Relaxed surfaces of GeSiS3 (P21/c)

Miller indices refer to the conventional cell with roughly a = 7.7 Å, b = 10.5 Å, c = 6.6 Å, beta = 105.0°. A slab's termination, or an adsorbate's site, needn't be the most stable one. Unless it was free, the lattice is the bulk crystal's, which may come from another functional.

A (100) slab (12 Ge, 36 S and 12 Si atoms), relaxed in r2SCAN+rVV10 with the first 24 atoms held:
60
Lattice="6.5599 0 0 0 10.4787 0 0 0 34.2054" pbc="T T F"
S 4.758 7.705 13.679
S 1.478 8.013 13.679
S 5.429 2.466 13.797
S 2.149 2.773 13.797
Si 6.428 7.59 15.025
Si 3.148 8.128 15.025
S 6.544 5.547 15.64
S 3.264 10.171 15.64
Ge 0.856 0.452 16.264
Ge 4.136 4.787 16.264
S 3.174 6.96 16.77
S 6.454 8.758 16.77
S 4.942 1.721 17.435
S 1.662 3.518 17.435
Ge 0.7 5.691 17.942
Ge 3.98 10.027 17.942
S 1.572 0.308 18.566
S 4.852 4.932 18.566
Si 1.688 2.351 19.181
Si 4.968 2.888 19.181
S 2.687 7.705 20.409
S 5.967 8.013 20.409
S 3.358 2.466 20.526
S 0.078 2.773 20.526
S 0.285 7.745 6.927
S 3.565 7.973 6.927
Si 1.945 7.602 8.273
Si 5.225 8.116 8.273
S 2.042 5.555 8.902
S 5.322 10.163 8.902
Ge 2.93 0.452 9.532
Ge 6.21 4.787 9.532
S 5.254 6.952 10.026
S 1.974 8.766 10.026
S 0.46 1.71 10.705
S 3.74 3.529 10.705
Ge 2.773 5.698 11.196
Ge 6.053 10.02 11.196
S 3.645 0.314 11.825
S 0.365 4.925 11.825
Si 3.76 2.358 12.448
Si 0.48 2.881 12.448
Si 4.356 7.598 21.757
Si 1.076 8.12 21.757
S 4.471 5.554 22.381
S 1.191 10.164 22.381
Ge 5.343 0.459 23.009
Ge 2.063 4.78 23.009
S 1.096 6.95 23.501
S 4.376 8.768 23.501
S 2.862 1.713 24.179
S 6.142 3.526 24.179
Ge 5.186 5.692 24.673
Ge 1.906 10.026 24.673
S 6.074 0.316 25.303
S 2.794 4.924 25.303
Si 6.171 2.363 25.933
Si 2.891 2.876 25.933
S 1.271 2.506 27.279
S 4.551 2.734 27.279
